Relaxed structures from a DFT study of interstitial C near the interface of SiO2 on the polar faces of 4H-SiC

They can include metastable forms and reference structures, such as a clean host or a free molecule. Learned potentials proposed many of the starting structures, and made any amorphous part.

A periodic cell (C183H16O126Si240, charge -2), relaxed in HSE06:
565
Lattice="10.6704 11.089 0 -11.524 11.089 0 -0.8096 0.6209 25.9901" pbc="T T T"
C 4.047 4.627 0.491
C 3.626 15.72 0.513
C 3.163 7.62 0.631
C 2.735 18.709 0.644
C 0.964 5.297 0.736
C -4.946 6.859 0.716
C 6.149 6.856 0.706
C -2.822 9.022 0.725
C 8.265 9.025 0.714
C -3.564 12.128 0.749
C 7.532 12.131 0.743
C -6.591 12.712 0.656
C 4.499 12.722 0.667
C 0.537 16.381 0.739
C 1.881 2.376 0.769
C -1.089 3.048 0.811
C -1.915 6.065 0.816
C 0.181 8.285 0.819
C -5.795 9.81 0.792
C 5.298 9.815 0.798
C -8.783 10.556 0.771
C 2.314 10.558 0.778
C -0.675 11.195 0.786
C 10.418 11.195 0.787
C 1.455 13.466 0.78
C -1.514 14.133 0.808
C -4.497 14.973 0.786
C 6.601 14.975 0.791
C -2.345 17.148 0.821
C -0.251 19.374 0.817
Si 2.748 5.845 1.171
Si -7.9 13.983 1.229
Si 3.195 13.986 1.248
Si 2.319 16.937 1.182
Si -6.227 8.082 1.342
Si 4.87 8.081 1.336
Si -4.066 10.32 1.279
Si 7.028 10.323 1.281
Si -5.801 16.21 1.285
Si 5.304 16.215 1.301
Si 0.603 3.576 1.395
Si -2.363 4.317 1.399
Si -0.229 6.58 1.448
Si -3.246 7.314 1.362
Si 1.894 8.813 1.353
Si -1.116 9.493 1.394
Si -7.066 11.039 1.369
Si 4.029 11.041 1.377
Si -10.069 11.746 1.39
Si 1.029 11.747 1.398
Si -4.934 13.259 1.36
Si 6.166 13.261 1.362
Si 0.174 14.663 1.403
Si -2.794 15.402 1.402
Si -0.659 17.669 1.446
Si -3.679 18.404 1.354
Si 1.462 19.905 1.354
Si -1.55 20.584 1.387
Si -1.895 12.447 1.514
Si 9.202 12.45 1.511
C 2.749 5.84 3.126
C 2.321 16.928 3.133
C -3.224 7.316 3.242
C -6.222 8.07 3.224
C 4.875 8.07 3.22
C 1.905 8.803 3.24
C -4.065 10.31 3.198
C 7.031 10.311 3.199
C -7.064 11.033 3.247
C -4.932 13.238 3.244
C 6.165 13.238 3.246
C -7.905 13.985 3.161
C 3.191 13.986 3.173
C -5.801 16.197 3.192
C 5.297 16.198 3.202
C -3.652 18.405 3.237
C 1.475 19.892 3.239
C 0.618 3.606 3.271
C -2.365 4.356 3.271
C -0.223 6.57 3.299
C -1.098 9.518 3.272
C 4.032 11.035 3.253
C -10.058 11.754 3.268
C 1.04 11.755 3.274
C -1.923 12.473 3.346
C 9.172 12.474 3.343
C 0.19 14.694 3.277
C -2.792 15.442 3.272
C -0.651 17.657 3.297
C -1.529 20.606 3.267
Si 2.341 4.124 3.821
Si 4.446 6.338 3.823
Si -4.508 8.57 3.839
Si 6.589 8.569 3.838
Si -6.218 14.475 3.842
Si 4.88 14.475 3.85
Si 1.912 15.213 3.83
Si 4.018 17.428 3.828
Si 0.209 1.893 3.925
Si -0.654 4.842 3.896
Si -3.663 5.592 3.86
Si 1.497 7.069 3.854
Si -1.518 7.801 3.895
Si -7.494 9.305 3.869
Si 3.606 9.304 3.871
Si 0.618 10.023 3.889
Si -2.374 10.747 3.906
Si 8.723 10.748 3.905
Si -5.355 11.516 3.864
Si 5.743 11.516 3.869
Si -8.34 12.267 3.857
Si 2.756 12.267 3.866
Si -0.218 12.981 3.932
Si -3.229 13.719 3.896
Si 7.869 13.721 3.896
Si -1.082 15.93 3.899
Si -4.092 16.681 3.854
Si 1.068 18.159 3.856
Si -1.947 18.89 3.892
Si 0.188 21.113 3.884
C 2.345 4.127 5.729
C -3.657 5.596 5.747
C 4.454 6.344 5.725
C 1.495 7.074 5.747
C -4.508 8.566 5.736
C 6.59 8.566 5.736
C -6.211 14.471 5.74
C 4.885 14.47 5.747
C 1.917 15.214 5.738
C -4.083 16.685 5.744
C 4.025 17.432 5.729
C 1.067 18.161 5.748
C 0.2 1.897 5.795
C -0.656 4.85 5.77
C -1.513 7.807 5.773
C -7.49 9.304 5.759
C 3.608 9.304 5.762
C 0.623 10.029 5.779
C -2.373 10.754 5.782
C 8.723 10.754 5.782
C -5.353 11.506 5.753
C 5.743 11.506 5.758
C -8.339 12.263 5.755
C 2.758 12.262 5.765
C -0.225 12.986 5.802
C -3.227 13.721 5.773
C 7.868 13.721 5.772
C -1.081 15.938 5.774
C -1.94 18.895 5.771
C 0.194 21.118 5.774
Si 0.641 3.63 6.377
Si -2.37 4.362 6.373
Si 2.765 5.844 6.38
Si -0.215 6.579 6.37
Si -3.234 7.328 6.363
Si -6.213 8.067 6.37
Si 4.886 8.067 6.372
Si 1.91 8.797 6.392
Si -1.086 9.531 6.401
Si -4.082 10.278 6.396
Si 7.015 10.277 6.4
Si -7.059 11.027 6.387
Si 4.038 11.026 6.395
Si -10.041 11.758 6.4
Si 1.056 11.757 6.409
Si -1.945 12.484 6.389
Si 9.152 12.484 6.386
Si -4.938 13.227 6.376
Si 6.159 13.227 6.381
Si -7.909 13.983 6.382
Si 3.187 13.982 6.392
Si 0.214 14.718 6.385
Si -2.797 15.451 6.374
Si -5.794 16.201 6.359
Si 5.302 16.201 6.363
Si 2.336 16.933 6.386
Si -0.642 17.668 6.373
Si -3.66 18.417 6.364
Si 1.481 19.887 6.388
Si -1.514 20.62 6.4
C 0.648 3.634 8.248
C -2.365 4.361 8.245
C -5.37 5.115 8.241
C -0.209 6.586 8.24
C -3.233 7.336 8.234
C -2.79 15.45 8.248
C -5.793 16.206 8.237
C -0.636 17.675 8.245
C -3.659 18.426 8.236
C 2.764 5.847 8.271
C -6.208 8.066 8.259
C 4.89 8.068 8.264
C -9.187 8.799 8.272
C 1.911 8.8 8.278
C -1.082 9.538 8.281
C -4.079 10.283 8.282
C 7.017 10.282 8.287
C -7.057 11.024 8.276
C 4.038 11.024 8.289
C -10.041 11.762 8.282
C 1.056 11.762 8.294
C -1.944 12.483 8.256
C 9.151 12.483 8.251
C -4.939 13.219 8.254
C 6.155 13.218 8.259
C -7.905 13.979 8.274
C 3.19 13.977 8.287
C 0.221 14.721 8.258
C 2.335 16.933 8.279
C -1.51 20.626 8.278
Si -1.053 3.109 8.844
Si -1.931 6.118 8.822
Si 6.567 14.949 8.835
Si -4.529 14.951 8.834
Si -2.358 17.209 8.825
Si 1.058 5.351 8.904
Si -4.931 6.835 8.888
Si -7.905 7.57 8.915
Si 3.194 7.569 8.917
Si 0.203 8.303 8.9
Si -2.797 9.049 8.901
Si -5.784 9.787 8.916
Si 5.313 9.786 8.927
Si -8.759 10.525 8.906
Si 2.337 10.525 8.919
Si -11.759 11.269 8.902
Si -0.661 11.27 8.909
Si -3.647 12.011 8.915
Si 7.451 12.01 8.919
Si -6.638 12.745 8.934
Si 4.459 12.743 8.946
Si -9.609 13.496 8.914
Si 1.486 13.494 8.928
Si -1.481 14.198 8.85
Si -7.486 15.702 8.912
Si 3.61 15.7 8.92
Si 0.629 16.44 8.913
Si -5.356 17.924 8.89
Si -0.225 19.395 8.902
Si -3.223 20.139 8.908
C -1.039 3.098 10.696
C -1.929 6.125 10.665
C -1.467 14.187 10.706
C -4.535 14.942 10.68
C 6.56 14.94 10.68
C -2.356 17.216 10.669
C 1.06 5.352 10.802
C -4.927 6.834 10.778
C -7.899 7.574 10.813
C 3.201 7.573 10.817
C 0.201 8.3 10.785
C -2.795 9.048 10.789
C -5.778 9.786 10.81
C 5.315 9.788 10.828
C -8.758 10.527 10.781
C 2.333 10.528 10.803
C -11.762 11.279 10.781
C -0.664 11.279 10.795
C -3.64 12.016 10.819
C 7.456 12.017 10.821
C -9.609 13.508 10.803
C 1.485 13.504 10.828
C -7.478 15.708 10.808
C 3.615 15.702 10.82
C 0.629 16.437 10.816
C -5.351 17.926 10.782
C -0.227 19.391 10.786
C -3.221 20.142 10.798
C -6.637 12.746 10.852
C 4.456 12.743 10.871
Si -2.359 4.357 11.087
Si -2.788 15.45 11.091
Si 0.613 3.631 11.443
Si -5.32 5.097 11.388
Si -0.25 6.563 11.391
Si -3.21 7.301 11.383
Si -9.194 8.812 11.417
Si 1.903 8.801 11.419
Si -1.078 9.546 11.39
Si -4.071 10.283 11.434
Si 7.026 10.288 11.447
Si -10.043 11.77 11.382
Si 1.05 11.769 11.406
Si -4.916 13.258 11.447
Si -5.748 16.188 11.387
Si -0.68 17.66 11.398
Si -3.635 18.396 11.391
Si -1.5 20.643 11.402
Si -1.502 1.431 11.454
Si 2.771 5.848 11.451
Si -6.191 8.068 11.461
Si 4.907 8.064 11.471
Si -7.065 11.002 11.467
Si 4.028 11 11.489
Si -1.934 12.519 11.453
Si 6.185 13.258 11.456
Si -7.919 14.001 11.486
Si 3.177 13.997 11.504
Si 0.18 14.717 11.458
Si 2.342 16.941 11.451
C -2.354 4.341 12.807
C -2.779 15.435 12.811
C -10.033 11.778 13.206
C -5.275 5.088 13.262
C 2.792 5.863 13.347
C -0.278 6.534 13.285
C -3.189 7.27 13.272
C -9.212 8.813 13.281
C 1.883 8.797 13.289
C -1.074 9.561 13.253
C -4.067 10.282 13.316
C 7.027 10.29 13.331
C 1.054 11.771 13.259
C -5.699 16.176 13.261
C 2.362 16.96 13.346
C -0.706 17.631 13.294
C -3.613 18.366 13.281
C -1.491 20.661 13.265
C -1.501 1.46 13.41
C 0.573 3.643 13.365
C -6.171 8.066 13.395
C 4.927 8.056 13.409
C -7.058 10.985 13.37
C 4.024 10.98 13.411
C -1.937 12.546 13.424
C -4.897 13.272 13.372
C 6.2 13.275 13.382
C -7.933 14.026 13.421
C 0.14 14.723 13.406
C 3.155 14.019 13.462
Si -0.891 4.789 13.83
Si -3.449 5.436 13.788
Si -1.494 7.814 13.833
Si -1.327 15.892 13.841
Si -3.883 16.533 13.788
Si -1.917 18.922 13.849
Si -2.723 2.882 13.872
Si -6.538 6.312 13.91
Si 4.558 6.295 13.93
Si 1.429 7.068 13.892
Si 0.623 10.047 13.874
Si -10.455 10.088 13.902
Si -2.362 10.775 13.923
Si 8.746 10.788 13.933
Si -8.355 12.246 13.915
Si -3.167 13.977 13.869
Si -6.177 14.507 13.95
Si 1.003 18.184 13.886
Si 0.257 1.887 13.968
Si 2.247 4.196 14.038
Si -4.425 8.53 13.952
Si 6.674 8.535 13.965
Si -7.54 9.235 14.031
Si 3.558 9.206 14.047
Si -5.348 11.521 13.961
Si 5.749 11.528 13.977
Si 2.738 12.241 13.961
Si -0.198 12.968 13.987
Si 4.924 14.512 13.958
Si 1.818 15.307 14.044
C -2.364 4.407 15.123
C -2.801 15.502 15.126
H 1.27 7.138 15.34
H 0.844 18.251 15.331
O -6.305 6.178 15.533
O -1.546 7.942 15.46
O 0.669 10.216 15.515
O -10.373 10.287 15.516
O -8.509 12.13 15.509
O -1.98 19.041 15.476
O 0.514 1.741 15.559
O 1.997 4.494 15.637
O 4.79 6.145 15.553
O -4.089 8.559 15.578
O 7.001 8.564 15.589
O -7.767 8.956 15.636
O -2.346 10.506 15.55
O 8.732 10.516 15.553
O -5.41 11.517 15.574
O 5.629 11.568 15.589
O 2.522 12.119 15.588
O 0.004 12.749 15.644
O -6.008 14.716 15.572
O 5.058 14.73 15.586
O 1.545 15.629 15.649
O 3.316 8.895 15.655
Si -2.596 8.997 16.12
Si -3.027 20.105 16.134
H -2.367 4.435 16.209
Si 1.099 11.631 16.212
H -2.822 15.541 16.211
Si -9.945 11.737 16.271
Si -6.371 15.975 16.529
Si 4.736 16.022 16.508
Si 2.355 5.061 17.139
O 2.432 6.696 17.105
Si 3.051 8.19 17.12
Si -8.069 8.342 17.131
Si -5.275 11.826 17.147
H -1.109 12.908 17.1
Si 1.948 16.302 17.086
O 1.977 17.913 17.091
Si 5.773 11.856 17.165
O -4.01 12.824 17.312
O 6.974 12.89 17.382
O -7.669 15.601 17.397
O 3.419 15.712 17.386
O -4.847 5.279 17.637
O -2.312 8.929 17.681
O -6.579 12.556 17.735
O -5.289 16.34 17.666
O -2.785 20.039 17.7
O -6.599 8.219 17.786
O 4.5 8.18 17.822
O 6.027 10.403 17.845
O 1.215 11.477 17.808
O 4.419 12.541 17.761
O -1.183 1.501 17.913
O -5.011 10.389 17.867
O 2.042 9.066 18.041
C -9.793 11.857 18.02
O -1.462 12.711 17.974
O -9.031 9.229 18.051
H -0.226 1.788 18.188
O 1.455 4.517 18.332
O 1.056 15.738 18.314
O -10.388 13.091 18.437
Si 8.166 13.24 18.434
Si -2.903 13.268 18.396
O -2.828 14.895 18.526
O -2.408 3.782 18.586
Si -5.519 9.051 18.632
Si 5.55 9.077 18.643
O -2.142 6.467 18.736
O -2.584 17.605 18.756
Si -2.708 7.97 18.921
Si 1.452 10.29 18.916
O -4.316 8.023 18.959
Si -3.152 19.114 18.966
O -4.766 19.181 19.05
Si -9.594 10.44 19.051
Si 4.085 13.323 19.144
Si -5.267 5.06 19.227
Si -6.904 13.224 19.188
O 2.526 13.735 19.252
Si -5.662 16.02 19.259
O -5.853 14.434 19.396
O 5.007 14.595 19.406
Si 1.669 3.293 19.477
Si -2.45 5.081 19.539
O -8.342 13.747 19.543
Si -2.861 16.19 19.505
O 0.039 10.002 19.629
Si 1.438 14.853 19.629
H -6.777 16.825 19.749
H 4.336 17.042 19.668
O -3.305 12.555 19.793
O 7.643 12.587 19.839
O -0.3 21.046 19.826
O -6.153 9.461 20.039
O 4.853 9.591 19.994
O -3.95 5.281 20.127
O 2.476 10.635 20.142
O -4.335 16.347 20.141
O 0.089 14.149 20.177
O 0.274 2.974 20.336
O -2.096 8.614 20.26
O -6.461 12.101 20.26
O 4.451 12.281 20.315
O -2.533 19.749 20.298
O -8.547 10.468 20.376
Si -6.99 10.656 20.72
Si 4.014 10.775 20.669
O -1.776 15.955 20.676
O 2.194 4.45 20.814
O -1.457 4.91 20.785
Si -1.014 9.672 20.809
O 1.991 15.797 20.858
Si -1.462 20.817 20.881
O -1.821 10.974 21.334
Si -2.817 12.255 21.292
Si 8.177 12.283 21.319
Si -0.947 14.713 21.295
Si -0.669 3.639 21.425
O 9.226 11.042 21.352
O 1.05 6.647 21.753
O -1.948 13.548 21.757
O 0.611 17.829 21.782
O -1.765 2.531 21.875
O -0.223 8.981 22.042
Si 1.587 5.131 22.101
O 4.44 10.677 22.233
O -4.126 12.035 22.242
O 6.854 11.967 22.23
Si 1.219 16.374 22.166
O -0.8 20.114 22.199
O -6.48 10.603 22.267
O -0.009 15.333 22.486
O 0.269 4.261 22.615
Si 0.215 7.597 22.736
Si -0.27 18.736 22.794
Si -5.429 11.517 23.081
Si 5.567 11.493 23.079
O -1.129 6.817 23.238
O -1.559 17.836 23.234
O 2.516 5.408 23.448
O 2.113 16.6 23.501
O -6.298 12.634 23.837
O 4.771 12.633 23.876
O 1.163 7.908 24.028
O -2.704 15.53 24.135
O 0.693 18.998 24.083
O -2.296 4.478 24.156
O 3.681 14.788 24.246
O -6.021 5.991 24.332
O -7.18 8.171 24.297
O 3.94 8.208 24.286
O -4.436 8.256 24.307
O 6.11 10.613 24.315
O -7.353 14.78 24.264
O -6.478 17.089 24.305
O -4.841 19.319 24.308
O -1.316 2.05 24.377
O -8.726 10.109 24.356
O 2.376 10.121 24.36
O -2.363 10.345 24.376
O 8.678 10.404 24.366
O -4.888 10.687 24.352
O -11.107 11.243 24.366
O -0.002 11.245 24.359
O -8.895 12.669 24.389
O 2.178 12.682 24.401
O -1.775 13.104 24.351
Si -1.5 5.883 24.487
Si -1.937 16.938 24.501
Si -7.874 16.247 24.56
Si 3.247 16.266 24.61
Si -5.789 7.515 24.839
Si 5.309 7.51 24.826
Si -8.675 8.557 24.782
Si 2.437 8.561 24.766
Si 7.295 9.673 24.848
Si -7.433 13.279 24.754
Si 3.635 13.294 24.775
Si -3.771 9.665 24.864
Si -9.602 11.322 24.916
Si 1.494 11.322 24.928
Si -1.466 11.614 24.914
Si 9.625 11.634 24.913
Si -2.303 3.129 25.076
Si -2.734 14.196 25.076
O -0.102 5.66 25.32
O -0.53 16.727 25.324
O -2.53 6.781 25.379
O -4.086 13.23 25.368
O 7.021 13.229 25.36
O -2.968 17.834 25.382
H 0.983 3.008 25.666
H -0.65 8.859 25.715
H -6.634 10.442 25.69
H 4.458 10.45 25.697
H 0.562 14.096 25.676
H -5.279 15.577 25.682
H 5.823 15.584 25.687
H -1.078 19.951 25.713
